Relaxed point defects in Ge2TiO6 (P-31m)

Each is one defect in a periodic cell, named by the atoms that it adds and removes. Nearby atoms may have rearranged, and its site needn't be the most stable one. Unless it was free, the lattice is the bulk crystal's, which may come from another functional.

One interstitial F atom (FGe16O48Ti8, charge -1), loosely relaxed in r2SCAN:
73
Lattice="9.6066 0 0 4.8033 8.3196 0 2.4017 -4.1598 8.6268" pbc="T T T"
Ge 4.804 5.518 -0.001
O 6.436 0 1.036
O 4.013 1.42 1.03
O 11.194 2.747 1.037
O 6.369 2.761 1.031
O 4.032 4.133 1.034
O 8.834 4.184 1.031
O 6.391 5.571 1.037
O 11.173 5.554 1.029
O 8.814 6.894 1.034
O 1.85 -0.001 1.136
O 8.681 1.606 1.139
O 13.484 6.712 1.139
Ti 9.603 0.007 1.996
Ti 4.795 -0.006 2.16
Ti 7.208 4.155 2.162
Ti 12.016 4.163 2.16
O 7.976 0.002 3.247
O 10.419 1.412 3.247
O 5.621 -1.423 3.276
O 10.421 -1.412 3.262
O 3.196 -0.003 3.304
O 5.623 1.422 3.287
O 12.831 2.74 3.275
O 8.003 2.776 3.317
O 5.571 4.159 3.285
O 10.366 4.16 3.287
O 8.022 5.574 3.285
O 12.814 5.55 3.305
Ge 2.389 -1.394 4.311
Ge 7.211 -1.38 4.29
Ge 7.208 1.388 4.311
Ge 11.998 1.384 4.291
Ge 4.813 2.774 4.332
Ge 9.603 2.771 4.311
Ge 9.601 5.538 4.332
Ge 14.422 5.553 4.311
O 3.997 -1.392 5.316
O 8.79 -1.416 5.338
O 6.445 -0.001 5.335
O 11.241 -0.001 5.338
O 3.98 1.419 5.346
O 8.808 1.382 5.305
O 11.188 2.737 5.335
O 13.615 4.161 5.316
O 11.191 5.581 5.347
O 6.393 2.745 5.375
O 8.835 4.156 5.375
O 6.391 5.568 5.362
Ti 4.796 -0.005 6.463
Ti 9.604 0.004 6.461
Ti 12.016 4.164 6.463
Ti 7.207 4.155 6.621
O 3.329 -2.554 7.485
O 8.133 2.553 7.485
O 14.953 4.16 7.482
O 7.996 -2.735 7.589
O 5.639 -1.395 7.593
O 10.423 -1.414 7.587
O 7.978 -0.027 7.591
O 12.781 0.026 7.588
O 5.62 1.411 7.585
O 10.443 1.397 7.591
O 12.797 2.738 7.593
O 10.378 4.159 7.585
Ge 4.828 -2.76 8.624
Ge 9.582 -2.76 8.623
Ge 7.204 -1.388 8.625
Ge 12.01 -1.358 8.624
Ge 12.009 1.386 8.625
Ge 9.631 2.759 8.625
Ge 14.385 2.757 8.624
F 16.805 4.158 8.62

One interstitial F atom (FGe16O48Ti8, charge +1), loosely relaxed in r2SCAN:
73
Lattice="9.6066 0 0 4.8033 8.3196 0 2.4017 -4.1598 8.6268" pbc="T T T"
Ge 7.181 1.351 0.001
Ge 4.837 2.767 0.021
Ge 4.786 5.519 0.018
Ge 12.025 6.918 0.014
O 4.099 1.309 0.943
O 6.456 -0.036 1.039
O 8.784 1.395 1.009
O 6.406 2.712 1.039
O 8.795 4.154 0.99
O 6.393 5.468 0.998
O 11.197 5.562 1.045
O 8.777 6.852 0.995
O 13.592 6.881 1.047
F 1.621 -0.424 1.108
O 10.98 2.994 1.12
O 4.026 4.127 1.051
O 1.752 1.656 1.342
Ti 4.783 -0.023 2.119
Ti 7.242 4.143 2.149
Ti 9.541 0.047 2.205
Ti 12.044 4.259 2.238
O 5.632 -1.429 3.298
O 10.414 -1.422 3.29
O 3.142 0.003 3.258
O 7.975 -0.01 3.286
O 5.623 1.398 3.267
O 8.026 2.735 3.302
O 12.802 2.743 3.273
O 5.56 4.156 3.27
O 10.371 4.167 3.338
O 8.028 5.571 3.285
O 12.83 5.596 3.309
O 10.344 1.381 3.397
Ge 2.403 -1.39 4.299
Ge 7.196 1.39 4.311
Ge 11.986 1.374 4.312
Ge 4.801 2.759 4.253
Ge 9.604 5.547 4.33
Ge 14.441 5.547 4.308
Ge 7.181 -1.395 4.354
Ge 9.592 2.786 4.368
O 3.988 -1.409 5.35
O 8.781 -1.437 5.343
O 6.435 0.005 5.349
O 3.985 1.412 5.323
O 6.365 2.736 5.34
O 13.656 4.144 5.326
O 6.401 5.554 5.346
O 11.245 -0.026 5.351
O 8.756 1.408 5.383
O 11.204 2.736 5.361
O 8.82 4.163 5.377
O 11.19 5.562 5.385
Ti 4.784 0.045 6.43
Ti 9.575 -0.035 6.429
Ti 7.167 4.117 6.448
Ti 12.1 4.125 6.429
O 10.486 1.326 7.529
O 3.233 -2.771 7.599
O 8.024 -2.769 7.569
O 10.387 -1.47 7.555
O 5.636 -1.396 7.612
O 7.962 -0.024 7.592
O 12.781 -0.023 7.574
O 5.615 1.396 7.601
O 8.021 2.704 7.605
O 12.85 2.72 7.592
O 10.351 4.016 7.555
O 15.179 4.137 7.592
Ge 4.923 -2.852 8.361
Ge 11.936 -1.401 8.533
Ge 9.637 2.577 8.528
Ge 12.047 1.356 8.622

One interstitial F atom (FGe16O48Ti8, charge +3), loosely relaxed in r2SCAN:
73
Lattice="9.6066 0 0 4.8033 8.3196 0 2.4017 -4.1598 8.6268" pbc="T T T"
Ge 7.16 1.334 0.013
Ge 4.8 2.746 0.038
Ge 9.647 5.472 0.015
F 1.663 -0.269 0.903
O 3.864 1.357 0.947
O 6.415 -0.06 1.023
O 8.764 1.349 1.026
O 6.367 2.691 1.042
O 4.016 4.134 1.031
O 8.824 4.105 1.018
O 6.39 5.507 0.975
O 11.212 5.537 1.049
O 8.777 6.844 0.982
O 13.58 6.849 1.007
O 11.049 2.738 1.241
O 11.124 1.572 1.985
Ti 4.778 -0.071 2.142
Ti 9.426 -0.141 2.13
Ti 7.229 4.156 2.149
Ti 12.089 4.293 2.262
O 5.621 1.391 3.246
O 5.625 -1.414 3.284
O 10.416 -1.403 3.253
O 3.143 0.024 3.268
O 7.957 -0.043 3.26
O 10.377 1.433 3.288
O 8.04 2.753 3.287
O 12.814 2.754 3.308
O 5.57 4.17 3.258
O 10.38 4.166 3.318
O 8.025 5.582 3.265
O 12.849 5.61 3.305
Ge 4.828 2.766 4.242
Ge 2.409 -1.381 4.288
Ge 7.215 1.389 4.27
Ge 14.456 5.546 4.318
Ge 9.6 5.567 4.312
Ge 7.185 -1.398 4.381
Ge 12.074 1.382 4.42
Ge 9.573 2.869 4.412
O 3.989 -1.4 5.344
O 8.796 -1.447 5.339
O 6.462 0.019 5.338
O 11.251 -0.014 5.324
O 8.834 1.387 5.266
O 6.396 2.735 5.318
O 11.192 2.721 5.348
O 13.681 4.144 5.327
O 6.414 5.571 5.341
O 4.043 1.424 5.359
O 8.809 4.214 5.387
O 11.189 5.556 5.361
Ti 4.813 0.013 6.437
Ti 7.132 4.09 6.434
Ti 12.122 4.123 6.428
Ti 9.585 -0.076 6.458
O 10.503 1.278 7.527
O 8.03 2.668 7.544
O 10.389 3.98 7.473
O 7.989 -2.792 7.598
O 10.392 -1.496 7.566
O 5.646 -1.404 7.563
O 7.978 -0.06 7.573
O 5.625 1.388 7.583
O 12.83 2.672 7.572
O 15.167 4.124 7.59
O 3.257 -2.806 7.683
O 12.832 -0.102 7.67
Ge 4.952 -2.893 8.269
Ge 9.656 2.57 8.477
Ge 11.926 -1.451 8.579
Ge 7.207 1.328 8.582
Ge 14.389 2.732 8.591

One interstitial F atom (FGe16O48Ti8, atomic moments summing to 0.9 μB), loosely relaxed in r2SCAN:
73
Lattice="9.6066 0 0 4.8033 8.3196 0 2.4017 -4.1598 8.6268" pbc="T T T"
Ge 7.204 1.382 -0.001
Ge 11.997 6.939 0.008
O 1.395 -0.011 0.693
O 4.018 1.449 0.926
O 6.419 0.007 1.022
O 8.79 1.428 1.02
O 11.198 2.716 0.982
O 6.401 2.768 1.006
O 4.038 4.158 1.014
O 8.847 4.16 0.997
O 6.396 5.593 0.987
O 11.194 5.553 1.008
O 8.792 6.871 0.952
O 13.588 6.895 1.028
Ti 4.708 0 2.125
Ti 9.615 0.01 2.135
F 2.71 0.082 2.145
Ti 12.005 4.133 2.121
Ti 7.222 4.181 2.125
O 5.62 -1.437 3.241
O 7.981 -0.001 3.227
O 5.618 1.433 3.237
O 8.034 2.748 3.238
O 5.58 4.174 3.24
O 12.835 5.571 3.231
O 10.482 -1.385 3.282
O 10.473 1.393 3.292
O 12.825 2.701 3.281
O 10.381 4.143 3.255
O 8.027 5.608 3.287
O 3.52 -0.017 3.801
Ge 7.198 -1.389 4.253
Ge 7.203 1.388 4.254
Ge 4.815 2.785 4.279
Ge 9.61 2.761 4.285
Ge 9.623 5.533 4.3
Ge 14.414 5.562 4.255
Ge 2.415 -1.431 4.43
Ge 12.021 1.418 4.428
O 8.783 -1.408 5.291
O 6.43 0.005 5.288
O 8.787 1.393 5.292
O 6.4 2.747 5.297
O 8.833 4.137 5.313
O 13.652 4.182 5.3
O 6.351 5.548 5.347
O 11.22 5.568 5.305
O 4.022 -1.518 5.446
O 11.237 -0.007 5.383
O 11.171 2.766 5.357
O 4.014 1.533 5.45
Ti 9.571 -0.019 6.445
Ti 7.2 4.127 6.449
Ti 12.06 4.19 6.445
Ti 4.834 0.026 6.456
O 3.191 -2.707 7.504
O 8.05 -2.729 7.548
O 5.645 -1.388 7.543
O 10.431 1.395 7.536
O 8.006 2.677 7.491
O 10.379 4.165 7.535
O 10.407 -1.416 7.575
O 7.962 0.009 7.565
O 12.787 -0.001 7.564
O 5.62 1.419 7.59
O 12.829 2.765 7.581
O 15.184 4.151 7.597
Ge 4.805 -2.753 8.513
Ge 9.607 2.753 8.514
Ge 7.224 -1.37 8.589
Ge 12.001 -1.391 8.584
Ge 7.197 1.395 8.617
Ge 12.019 1.377 8.579

One interstitial F atom (FGe16O48Ti8, charge +2, atomic moments summing to 0.9 μB), loosely relaxed in r2SCAN:
73
Lattice="9.6066 0 0 4.8033 8.3196 0 2.4017 -4.1598 8.6268" pbc="T T T"
Ge 7.181 1.342 0.005
Ge 4.829 2.763 0.004
Ge 4.781 5.508 0.004
Ge 9.635 5.507 0.014
O 4.054 1.293 0.904
F 1.606 -0.273 1.043
O 6.451 -0.038 1.043
O 8.813 1.382 1.009
O 6.393 2.706 1.034
O 8.815 4.123 0.999
O 6.376 5.501 1.019
O 8.766 6.849 1.01
O 13.581 6.865 1.049
O 10.984 3.038 1.131
O 4.013 4.123 1.05
O 11.196 5.576 1.055
O 1.999 1.875 1.376
Ti 4.811 -0.071 2.158
Ti 9.459 -0.044 2.233
Ti 7.218 4.139 2.159
Ti 12.083 4.328 2.279
O 3.152 0.002 3.243
O 5.627 -1.43 3.315
O 10.411 -1.424 3.288
O 7.943 -0.03 3.304
O 5.615 1.392 3.266
O 10.374 1.375 3.297
O 8.017 2.726 3.288
O 12.812 2.773 3.294
O 5.562 4.163 3.28
O 10.383 4.169 3.323
O 8.024 5.565 3.28
O 12.839 5.626 3.339
Ge 2.41 -1.389 4.296
Ge 7.188 1.39 4.316
Ge 11.988 1.375 4.289
Ge 4.797 2.76 4.259
Ge 9.601 2.769 4.324
Ge 9.592 5.528 4.338
Ge 14.451 5.549 4.348
Ge 7.169 -1.397 4.42
O 3.984 -1.416 5.35
O 11.241 -0.021 5.332
O 3.979 1.409 5.319
O 8.772 1.4 5.346
O 6.363 2.733 5.341
O 11.192 2.716 5.338
O 13.666 4.144 5.342
O 8.782 -1.438 5.366
O 6.43 0.016 5.365
O 8.813 4.141 5.361
O 11.173 5.549 5.395
O 6.416 5.559 5.354
Ti 9.587 -0.015 6.432
Ti 4.76 0.051 6.431
Ti 7.17 4.089 6.44
Ti 12.102 4.094 6.428
O 10.372 -1.483 7.544
O 10.354 3.976 7.519
O 3.249 -2.777 7.63
O 8.013 -2.787 7.576
O 5.63 -1.392 7.595
O 7.964 -0.023 7.592
O 12.771 -0.033 7.585
O 10.472 1.318 7.555
O 5.607 1.393 7.599
O 8.017 2.699 7.607
O 12.835 2.705 7.592
O 15.181 4.13 7.595
Ge 4.94 -2.884 8.287
Ge 11.909 -1.416 8.507
Ge 9.625 2.588 8.554
Ge 14.413 2.755 8.623
